Relaxed surfaces of TaMo5Te8 (P31)

Miller indices refer to the conventional cell with roughly a = 10.4 Å, c = 11.9 Å. A slab's termination, or an adsorbate's site, needn't be the most stable one. Unless it was free, the lattice is the bulk crystal's, which may come from another functional.

A (10-11) slab (30 Mo, 6 Ta and 48 Te atoms), relaxed in r2SCAN with the first 30 atoms held:
84
Lattice="10.3968 0 0 5.1984 14.9464 0 0 0 27.6277" pbc="T T F"
Te 6.661 1.853 11.024
Te 11.876 6.738 11.026
Te 6.706 11.788 11.064
Te 10.051 3.505 11.924
Te 4.846 8.531 11.886
Mo 9.321 6.17 11.998
Mo 4.168 11.208 12.022
Te 10.036 13.495 11.98
Mo 4.107 1.258 12.089
Te 3.457 3.89 12.256
Te 8.64 8.839 12.3
Te 13.895 13.83 12.289
Te 1.625 0.326 12.92
Te 6.817 5.352 12.991
Te 12.081 10.342 12.979
Te 10.513 6.44 14.637
Te 5.348 1.501 14.668
Te 5.269 11.411 14.671
Te 3.461 7.966 15.297
Ta 2.839 0.648 15.424
Te 8.718 2.933 15.366
Te 8.615 12.892 15.373
Mo 8.033 5.592 15.584
Mo 13.155 10.627 15.621
Te 2.052 3.27 15.749
Te 7.293 8.217 15.667
Te 12.469 13.273 15.698
Te 0.282 0.007 16.579
Te 5.41 5.052 16.564
Te 10.627 9.975 16.554
Te 5.259 11.824 7.439
Te 5.192 1.866 7.492
Te 10.482 6.936 7.456
Te 8.626 13.441 8.048
Te 8.597 3.39 8.133
Te 3.48 8.356 8.169
Ta 8.091 6.039 8.348
Mo 13.272 10.991 8.437
Te 12.499 13.621 8.434
Mo 2.775 1.1 8.489
Te 2.065 3.733 8.463
Te 7.237 8.677 8.55
Te 0.245 0.453 9.271
Te 5.488 5.422 9.266
Te 10.632 10.462 9.276
Mo 10.213 5.098 9.642
Mo 5.049 10.176 9.631
Ta 10.365 14.918 9.642
Mo 4.314 2.853 9.915
Mo 14.759 12.741 9.874
Mo 9.615 7.842 9.953
Ta 12.821 9.333 10.538
Mo 7.772 14.415 10.506
Mo 7.791 4.458 10.587
Mo 1.924 2.093 10.775
Mo 12.292 12.183 10.81
Mo 7.116 7.102 10.857
Mo 10.242 4.748 16.832
Mo 10.205 14.642 16.824
Ta 5.145 9.519 16.852
Mo 4.375 2.425 17.123
Mo 9.555 7.34 17.078
Mo 4.317 12.364 17.063
Ta 7.586 3.917 17.701
Mo 12.908 8.995 17.699
Mo 7.776 13.973 17.774
Mo 7.115 6.771 18.023
Mo 12.333 11.622 17.978
Mo 1.922 1.683 18.051
Te 6.655 1.324 18.335
Te 11.905 6.375 18.329
Te 6.679 11.367 18.28
Mo 4.102 0.727 19.146
Te 10.051 3.097 19.103
Mo 9.364 5.777 19.131
Te 10.057 13.032 19.135
Te 4.853 8.082 19.186
Mo 4.103 10.813 19.178
Te 3.499 3.36 19.529
Te 8.746 8.36 19.53
Te 13.897 13.399 19.465
Te 6.999 4.957 20.198
Te 12.156 9.899 20.17
Te 6.904 14.906 20.197

A (10-11) slab (30 Mo, 6 Ta and 48 Te atoms), relaxed in r2SCAN with the first 33 atoms held:
84
Lattice="10.3968 0 0 5.1984 14.9464 0 0 0 29.2618" pbc="T T F"
Ta 7.633 3.9 12.175
Mo 12.964 8.978 12.158
Mo 7.801 13.972 12.251
Mo 12.33 11.624 12.434
Mo 1.923 1.678 12.506
Mo 7.113 6.747 12.477
Te 6.677 1.314 12.671
Te 11.904 6.364 12.71
Te 6.661 11.376 12.67
Te 10.044 3.107 13.531
Mo 4.122 0.746 13.644
Te 4.837 8.071 13.625
Te 10.051 13.028 13.569
Mo 9.366 5.784 13.667
Mo 4.107 10.78 13.735
Te 3.442 3.415 13.946
Te 8.696 8.406 13.934
Te 13.854 13.413 13.902
Te 6.883 4.918 14.625
Te 12.021 9.848 14.566
Te 6.817 14.874 14.637
Te 5.315 1.016 16.283
Te 10.467 5.987 16.317
Te 5.348 11.024 16.314
Te 8.659 2.542 16.943
Te 3.416 7.468 17.018
Te 8.718 12.455 17.012
Ta 13.236 10.17 17.07
Mo 2.834 0.168 17.23
Te 2.095 2.793 17.313
Mo 7.957 5.203 17.267
Te 7.27 7.849 17.344
Te 12.448 12.792 17.395
Te 7.509 4.333 7.744
Te 5.282 1.542 9.12
Te 10.473 6.449 9.124
Te 5.212 11.378 9.151
Te 3.403 7.998 9.705
Te 8.596 12.936 9.762
Te 8.802 2.797 9.871
Ta 2.879 0.624 10.014
Mo 7.984 5.524 10.05
Te 7.304 8.186 10.074
Mo 13.177 10.616 10.145
Te 12.466 13.256 10.118
Te 2.085 3.282 10.206
Te 0.292 0.002 10.92
Te 10.647 9.983 10.93
Te 5.393 5.07 11.034
Mo 10.251 4.744 11.232
Ta 5.154 9.485 11.299
Mo 10.22 14.606 11.303
Mo 9.555 7.336 11.526
Mo 4.437 2.435 11.602
Mo 4.318 12.364 11.567
Te 5.411 4.566 18.199
Te 5.393 14.563 18.22
Te 10.644 9.527 18.421
Mo 10.248 14.28 18.446
Ta 10.349 4.087 18.502
Mo 5.026 9.261 18.476
Mo 4.357 1.915 18.724
Mo 9.506 6.939 18.715
Mo 4.377 11.902 18.766
Mo 12.999 8.516 19.315
Ta 7.645 13.467 19.341
Mo 7.723 3.582 19.359
Mo 7.117 6.197 19.626
Mo 12.331 11.295 19.599
Mo 1.903 1.363 19.653
Te 11.891 5.963 19.916
Te 6.709 0.961 19.956
Te 6.671 10.84 20.057
Mo 4.118 10.236 20.7
Te 10.055 12.58 20.747
Mo 4.181 0.323 20.768
Te 10.045 2.655 20.835
Mo 9.292 5.362 20.792
Te 4.74 7.617 20.846
Te 8.632 7.956 21.109
Te 3.548 2.904 21.186
Te 13.843 12.768 21.281
Te 6.922 4.513 21.816
Te 6.989 14.5 21.836

A (01-12) slab (45 Mo, 9 Ta and 72 Te atoms), relaxed in r2SCAN with the first 60 atoms held:
126
Lattice="10.3968 0 0 0 21.6011 0 0 0 30.5883" pbc="T T F"
Mo 2.567 8.69 11.983
Mo 2.603 15.981 11.966
Ta 2.435 1.512 12.078
Te 8.696 10.498 12.445
Te 8.655 17.664 12.423
Te 8.64 3.31 12.454
Te 4.846 2.914 12.786
Te 4.837 10.21 12.799
Te 7.27 13.935 12.792
Te 4.852 17.356 12.828
Te 7.25 21.188 12.828
Te 7.293 6.708 12.868
Te 3.461 6.354 13.141
Te 3.416 13.633 13.193
Te 3.52 20.826 13.188
Mo 9.574 1.019 13.577
Mo 9.504 15.365 13.604
Mo 9.539 8.16 13.67
Mo 7.113 9.145 14.19
Mo 7.122 1.979 14.276
Mo 7.132 16.309 14.299
Te 1.462 16.56 14.532
Te 1.479 2.166 14.629
Te 1.508 9.401 14.559
Te 0.116 5.789 14.705
Te 0.07 13.024 14.714
Te 0.149 20.218 14.659
Mo 9.321 3.172 15.136
Mo 9.366 10.392 15.079
Mo 9.305 17.659 15.061
Mo 7.957 14.021 15.438
Mo 8.033 6.787 15.493
Ta 8.037 21.025 15.465
Te 6.817 4.213 15.892
Te 6.883 11.401 15.884
Te 6.823 18.546 15.94
Te 5.481 0.616 16.034
Te 5.41 7.798 15.971
Te 5.428 14.992 16.031
Mo 10.234 8.066 16.263
Mo 10.194 0.883 16.352
Ta 10.322 15.314 16.451
Mo 7.801 1.886 16.939
Mo 7.766 16.196 16.956
Ta 7.633 9.018 17.051
Te 3.457 3.569 17.396
Te 3.442 10.816 17.426
Te 3.498 18.004 17.418
Te 10.051 3.261 17.8
Te 2.052 7.093 17.801
Te 10.044 10.42 17.759
Te 2.095 14.214 17.84
Te 10.036 17.716 17.772
Te 2.072 21.441 17.765
Te 8.659 13.86 18.113
Te 8.718 6.732 18.161
Te 8.615 21.139 18.166
Mo 4.375 8.525 18.55
Mo 4.305 1.27 18.577
Mo 4.341 15.666 18.643
Te 3.512 2.891 7.447
Te 3.362 10.081 7.429
Te 3.271 17.379 7.481
Te 2.049 6.502 7.786
Te 2.147 20.912 7.795
Te 1.928 13.734 7.88
Mo 4.209 15.139 8.639
Mo 4.344 0.62 8.746
Mo 4.238 7.847 8.682
Mo 2.019 1.6 9.284
Mo 1.946 8.748 9.342
Te 6.611 8.98 9.413
Mo 1.929 16.031 9.402
Te 6.674 1.836 9.499
Te 6.597 16.079 9.48
Te 5.416 12.662 9.623
Te 5.291 5.495 9.707
Te 5.346 19.855 9.738
Mo 4.193 2.894 10.118
Mo 4.107 10.131 10.078
Mo 4.112 17.253 10.143
Mo 2.787 6.464 10.453
Ta 2.958 13.426 10.462
Mo 2.844 20.874 10.485
Te 1.639 3.888 10.833
Te 1.573 11.017 10.849
Te 1.579 18.308 10.864
Te 0.211 0.294 10.951
Te 0.216 7.486 11.044
Te 0.27 14.656 11.066
Mo 5.083 0.571 11.33
Mo 5.031 15.029 11.44
Ta 5.173 7.864 11.486
Mo 1.876 16.603 19.114
Mo 1.891 2.159 19.243
Mo 1.906 9.485 19.205
Te 6.643 2.525 19.498
Te 6.709 16.912 19.574
Te 5.338 6.124 19.729
Te 6.674 9.651 19.656
Te 5.357 13.326 19.778
Te 5.37 20.551 19.82
Mo 4.143 17.952 20.039
Mo 4.016 3.614 20.074
Mo 4.098 10.7 20.124
Ta 2.787 6.816 20.442
Mo 2.79 21.494 20.386
Mo 2.819 14.323 20.452
Te 1.655 18.917 20.832
Te 1.522 4.41 20.949
Te 1.566 11.748 20.857
Te 0.313 8.182 21.046
Te 0.225 15.434 21.02
Te 0.289 0.87 21.07
Mo 4.973 15.637 21.22
Mo 4.86 8.417 21.304
Ta 5.048 1.299 21.355
Mo 2.596 9.429 21.841
Mo 2.586 2.05 21.886
Ta 2.541 16.504 21.963
Te 4.776 3.561 22.809
Te 4.771 10.692 22.824
Te 4.779 17.944 22.786
Te 3.6 21.401 23.113
Te 3.299 7.114 23.162
Te 3.558 14.284 23.16

A (20-21) slab (45 Mo, 9 Ta and 72 Te atoms), relaxed in r2SCAN with the first 82 atoms held:
126
Lattice="10.3968 0 0 5.1984 25.5024 0 0 0 31.8434" pbc="T T F"
Te 8.615 16.183 11.918
Mo 4.107 4.095 12.046
Mo 12.312 25.374 11.976
Te 12.469 16.64 12.122
Mo 9.574 20.985 12.341
Te 6.706 25.071 12.307
Te 5.481 18.501 12.495
Ta 12.832 22.557 12.488
Te 4.837 1.465 12.704
Mo 13.155 14.08 12.794
Mo 10.194 18.25 12.826
Te 8.696 1.873 12.906
Te 10.513 9.785 13.03
Te 1.625 3.435 13.106
Te 3.461 11.436 13.233
Mo 7.122 20.518 13.432
Mo 14.565 24.785 13.389
Te 7.293 11.781 13.517
Mo 4.305 16.167 13.698
Te 11.876 20.215 13.693
Te 10.627 13.717 13.873
Mo 7.801 17.901 13.934
Te 4.846 22.178 14.013
Mo 8.033 9.239 14.178
Ta 5.123 13.38 14.28
Te 8.64 22.59 14.324
Te 5.348 5.056 14.451
Te 12.081 24.224 14.552
Te 8.718 6.625 14.718
Mo 12.33 15.7 14.772
Mo 9.321 19.945 14.786
Te 2.052 7.057 14.99
Mo 9.539 11.321 15.111
Te 6.661 15.528 15.068
Te 5.41 8.997 15.27
Mo 12.964 13.083 15.253
Ta 2.839 4.45 15.418
Te 10.051 17.367 15.466
Mo 10.234 8.772 15.596
Te 13.854 17.83 15.676
Te 0.07 0.224 15.874
Te 6.817 19.439 15.969
Te 3.416 1.842 16.13
Mo 7.113 11.033 16.188
Te 7.27 2.3 16.334
Mo 4.107 15.257 16.258
Te 11.904 10.731 16.519
Mo 4.375 6.645 16.553
Te 10.679 4.16 16.707
Ta 7.633 8.216 16.7
Te 4.837 12.626 16.916
Mo 4.995 3.909 17.038
Mo 13.155 25.242 17.006
Te 8.696 13.035 17.118
Te 10.513 20.947 17.242
Te 12.021 14.597 17.318
Te 13.857 22.598 17.445
Mo 1.923 6.177 17.644
Mo 9.366 10.444 17.601
Te 7.293 22.942 17.729
Mo 9.504 1.827 17.91
Te 6.677 5.874 17.905
Mo 2.603 3.56 18.146
Te 10.627 24.879 18.085
Te 10.044 7.838 18.225
Mo 8.033 20.4 18.39
Te 3.442 8.25 18.536
Ta 5.123 24.541 18.492
Te 5.348 16.217 18.663
Te 6.883 9.883 18.764
Te 8.718 17.787 18.93
Mo 7.132 1.359 18.984
Mo 4.122 5.604 18.998
Te 12.448 18.219 19.202
Te 1.462 1.187 19.28
Mo 9.539 22.483 19.323
Te 5.41 20.159 19.482
Mo 12.964 24.245 19.465
Ta 13.236 15.611 19.63
Te 4.852 3.026 19.678
Mo 10.234 19.934 19.808
Te 8.655 3.489 19.888
Te 5.147 3.427 7.472
Te 1.979 5.503 8.049
Mo 2.756 2.944 8.636
Te 5.259 24.088 8.816
Te 3.447 0.335 8.936
Te 7.285 0.583 9.284
Te 10.608 2.55 9.604
Mo 4.229 4.948 9.556
Mo 13.275 23.562 10.003
Ta 5.238 2.196 10.125
Te 10.443 19.398 10.209
Te 13.876 20.959 10.487
Mo 1.921 4.475 10.589
Te 6.621 4.487 10.786
Te 7.218 21.369 10.762
Mo 9.573 0.151 10.901
Mo 2.588 1.884 11.05
Te 10.634 23.302 10.976
Ta 8.062 18.775 11.341
Te 3.313 6.673 11.427
Mo 5.049 23.12 11.388
Te 5.168 14.545 11.644
Te 1.728 5.149 20.203
Mo 9.299 0.926 20.365
Mo 7.114 22.213 20.395
Te 3.433 13.014 20.466
Mo 4.401 17.844 20.755
Te 11.904 21.92 20.788
Ta 7.588 19.388 20.893
Te 10.725 15.298 21.011
Te 4.866 23.818 21.155
Mo 4.947 15.162 21.259
Te 8.745 24.171 21.383
Te 6.953 0.311 21.565
Mo 9.365 21.589 21.74
Mo 12.319 17.443 21.835
Te 6.688 17.053 22.23
Mo 13.003 14.837 22.38
Te 10.052 19.008 22.464
Te 13.916 19.434 22.778
Te 7.013 21.094 23.001
Mo 4.115 16.791 23.191
Te 4.83 14.221 23.849
Te 12.118 16.372 24.422

A (10-12) slab (45 Mo, 9 Ta and 72 Te atoms), relaxed in r2SCAN with the first 87 atoms held:
126
Lattice="10.3968 0 0 0 21.6011 0 0 0 33.9047" pbc="T T F"
Mo 7.801 1.28 11.8
Mo 2.834 8.206 11.904
Mo 4.107 19.377 12.138
Mo 9.574 4.714 12.312
Te 8.659 10.541 12.423
Te 0.212 7.372 12.648
Te 1.625 18.222 12.612
Te 10.051 21.552 12.73
Mo 5.035 6.999 12.781
Mo 7.122 3.696 12.924
Te 2.095 10.655 12.855
Te 1.479 3.298 12.958
Te 0.07 13.998 12.979
Te 3.457 0.203 13.171
Ta 2.435 5.902 13.351
Mo 7.957 12.943 13.614
Mo 9.321 2.439 13.687
Mo 4.341 9.35 13.879
Te 3.416 15.161 14.132
Te 5.428 12.017 14.276
Te 6.817 1.337 14.351
Te 4.846 4.703 14.366
Ta 10.322 11.505 14.409
Mo 1.915 8.486 14.583
Te 7.27 15.412 14.566
Te 6.706 8.047 14.675
Te 5.348 18.749 14.651
Te 8.64 4.855 14.86
Mo 7.766 10.696 15.024
Ta 2.839 17.692 15.08
Mo 4.168 7.182 15.385
Mo 9.504 14.107 15.567
Te 8.718 19.866 15.785
Te 1.685 6.047 16
Te 0.282 16.703 15.956
Te 10.036 9.352 16.106
Mo 4.995 16.306 16.078
Mo 7.132 13.099 16.165
Te 0.116 1.815 16.265
Te 1.462 12.787 16.305
Te 2.052 20.057 16.259
Te 3.498 9.566 16.509
Mo 2.603 15.375 16.773
Mo 8.033 0.7 16.876
Mo 9.305 11.871 17.111
Mo 4.375 18.809 17.285
Te 3.461 3.035 17.396
Te 6.823 10.715 17.585
Te 5.41 21.467 17.621
Te 4.852 14.046 17.703
Te 7.293 3.149 17.828
Mo 10.234 21.094 17.754
Te 6.677 17.393 17.931
Mo 1.923 17.791 17.897
Te 5.269 6.492 17.951
Te 8.655 14.298 18.144
Ta 7.633 19.997 18.324
Mo 2.759 5.437 18.586
Mo 4.122 16.534 18.659
Mo 9.539 1.843 18.851
Te 8.615 7.655 19.105
Te 0.23 4.511 19.249
Te 1.619 15.432 19.323
Te 10.044 18.798 19.339
Ta 5.123 3.999 19.382
Te 2.072 7.906 19.539
Te 1.508 0.541 19.648
Mo 7.113 0.98 19.556
Te 0.149 11.243 19.624
Te 3.442 18.95 19.833
Mo 2.567 3.19 19.997
Ta 8.037 10.186 20.053
Mo 9.366 21.277 20.358
Mo 4.305 6.601 20.54
Te 3.52 12.36 20.758
Te 5.481 9.197 20.929
Te 6.883 20.142 20.973
Te 4.837 1.846 21.079
Mo 1.934 5.593 21.137
Mo 10.194 8.8 21.051
Te 7.25 12.551 21.231
Te 5.315 15.91 21.237
Te 6.661 5.281 21.278
Te 8.696 2.06 21.482
Mo 7.801 7.868 21.746
Mo 2.834 14.795 21.849
Mo 4.107 4.365 22.084
Te 3.492 18.1 7.435
Te 5.33 21.455 7.965
Mo 2.819 20.509 8.705
Te 8.625 1.081 9.133
Te 0.342 19.507 9.19
Ta 5.061 19.098 9.431
Te 2.11 1.368 9.547
Te 0.091 4.684 9.668
Mo 2.624 18.284 10.074
Ta 8.111 3.519 10.193
Mo 4.36 0.048 10.624
Te 3.462 5.809 10.784
Te 5.506 2.648 10.862
Te 4.921 16.911 11.043
Mo 10.228 2.213 11.111
Mo 1.932 20.661 11.169
Te 7.214 5.941 11.254
Te 5.229 9.296 11.268
Te 6.695 20.282 11.348
Mo 9.581 11.317 22.252
Te 1.74 3.224 22.623
Te 0.129 14.042 22.634
Te 10.075 6.539 22.718
Mo 5.066 13.532 22.735
Mo 7.119 10.272 22.866
Te 1.454 9.859 23.002
Te 1.995 17.161 22.994
Te 3.516 6.733 23.156
Ta 2.281 12.519 23.27
Mo 9.3 9.032 23.597
Mo 4.312 15.88 23.802
Te 6.917 7.946 24.337
Te 4.861 11.243 24.317
Te 6.678 14.746 24.621
Mo 2.046 14.931 24.593
Te 8.672 11.402 24.812
Mo 4.229 13.74 25.243
Te 1.865 12.559 26.038
Te 3.61 16.099 26.466
